Relaxed surfaces of HgBeZn2Se4 (I-42m)

Miller indices refer to the conventional cell with roughly a = 5.6 Å, c = 11.3 Å. A slab's termination, or an adsorbate's site, needn't be the most stable one. Unless it was free, the lattice is the bulk crystal's, which may come from another functional.

A (102) slab (6 Be, 6 Hg, 24 Se and 12 Zn atoms), relaxed in r2SCAN+rVV10:
48
Lattice="5.6819 0 0 0 15.8314 0 0 0 24.2785" pbc="T T F"
Se 4.1 2.151 6.919
Se 4.553 6.11 6.854
Se 4.338 9.696 7.136
Se 4.028 13.645 7.178
Hg 5.341 -0.001 7.629
Zn 5.369 4.02 7.663
Be 5.395 7.912 7.702
Zn 5.356 11.76 7.753
Hg 2.967 5.894 8.93
Zn 2.963 1.919 9.058
Se 1.312 7.964 9.14
Zn 2.907 9.822 9.091
Se 1.644 11.915 9.096
Be 2.915 13.77 9.082
Se 1.382 3.794 9.336
Se 1.689 15.651 9.272
Se 4.534 1.981 10.984
Se 4.154 13.864 10.995
Be 0.082 3.856 11.182
Se 4.478 5.684 11.189
Se 4.136 9.634 11.237
Hg 0.056 11.742 11.25
Zn 0.105 15.698 11.173
Zn 0.056 7.776 11.251
Hg 2.897 1.808 13.029
Se 1.295 3.917 13.042
Zn 2.897 5.774 13.027
Se 1.637 7.867 13.09
Be 2.923 9.694 13.096
Zn 2.946 13.684 13.106
Se 1.693 11.57 13.294
Se 1.313 15.518 13.283
Se 4.223 9.757 14.943
Se 4.53 13.731 15.007
Se 4.153 5.587 15.138
Se 4.485 1.635 15.183
Zn 0.066 3.729 15.188
Zn 0.122 11.632 15.22
Be 0.075 15.612 15.197
Hg 0.126 7.657 15.348
Zn 2.515 1.79 16.526
Be 2.554 5.638 16.577
Zn 2.528 9.531 16.616
Hg 2.5 13.551 16.65
Se 1.497 3.855 17.142
Se 1.187 15.737 17.1
Se 1.712 7.441 17.424
Se 1.259 11.4 17.359

A (110) slab (3 Be, 3 Hg, 12 Se and 6 Zn atoms), relaxed in r2SCAN+rVV10 with the first 8 atoms held:
24
Lattice="6.8202 0 0 -2.0866 6.4932 0 0 0 24.4351" pbc="T T F"
Be 0 0 11.088
Se -0.079 2.233 11.088
Hg 2.367 3.247 11.088
Se 2.584 5.885 11.088
Se -0.972 5.681 12.846
Zn 3.41 0 13.097
Zn -1.043 3.247 13.097
Se 3.481 2.434 13.347
Se 0.164 2.728 6.943
Se 2.187 5.503 6.943
Hg 6.449 0.27 7.46
Be 2.085 3.452 7.582
Se 3.51 2.413 8.815
Zn -0.997 3.256 9.025
Zn 1.329 6.446 9.025
Se -0.962 5.673 9.355
Se 0.229 2.586 15.077
Se 2.342 5.484 15.077
Be 2.384 3.234 15.176
Hg -1.971 6.409 15.218
Zn 3.079 0.192 16.65
Zn 5.493 3.503 16.65
Se 3.342 2.536 17.057
Se -0.975 5.683 17.55

A (103) slab (8 Be, 8 Hg, 32 Se and 16 Zn atoms), relaxed in r2SCAN+rVV10 with the first 22 atoms held:
64
Lattice="10.5397 0 0 3.0631 10.9433 0 0 0 26.4812" pbc="T T F"
Se 1.491 0.874 11.215
Se 3.022 6.345 11.215
Be 4.413 4.665 11.698
Be 5.945 10.137 11.698
Se 6.475 5.379 12.181
Se 8.006 10.851 12.181
Zn 8.152 3.619 12.469
Zn 9.683 9.09 12.469
Se 10.308 4.674 12.95
Se 11.839 10.146 12.95
Hg 1.35 2.572 13.241
Hg 2.882 8.044 13.241
Se 3.794 3.547 13.531
Se 5.326 9.019 13.531
Zn 5.089 1.526 14.012
Zn 6.62 6.997 14.012
Se 7.436 2.16 14.3
Se 8.967 7.632 14.3
Be 8.827 0.479 14.783
Be 10.358 5.951 14.783
Se 0.349 1.193 15.266
Se 1.88 6.665 15.266
Se 4.002 6.554 7.116
Se 2.503 1.102 7.246
Se 9.187 10.586 7.911
Hg 3.543 10.805 7.856
Se 7.691 5.018 7.957
Zn 5.294 4.958 8.175
Zn 6.872 10.305 8.327
Se 11.084 4.241 8.875
Be 10.323 9.206 9.026
Be 9.012 3.751 9.073
Zn 3.692 7.505 9.188
Se 12.503 9.45 9.195
Zn 2.105 2.469 9.355
Se 4.351 3.395 9.842
Se 5.834 8.823 9.888
Hg 5.884 1.263 10.05
Hg 7.399 6.659 9.971
Se 8.355 2.218 10.458
Se 9.859 7.695 10.472
Zn 11.251 5.612 10.849
Zn 9.704 0.253 10.995
Zn 5.093 10.407 15.487
Zn 3.46 4.831 15.632
Se 4.212 0.426 16.028
Se 5.719 5.905 16.004
Hg 7.327 3.793 16.456
Hg 8.838 9.21 16.491
Se 9.746 4.836 16.638
Se 11.303 10.234 16.591
Zn 11.173 2.869 17.134
Zn 12.474 8.016 17.287
Se 4.406 8.783 17.284
Be 4.415 2.09 17.396
Be 6.132 7.418 17.469
Se 2.895 3.574 17.611
Zn 8.061 1.116 18.13
Zn 9.826 6.632 18.32
Se 6.211 2.531 18.507
Se 7.818 7.965 18.589
Hg 3.72 10.751 18.625
Se 10.091 1.913 19.221
Se 11.755 7.335 19.368
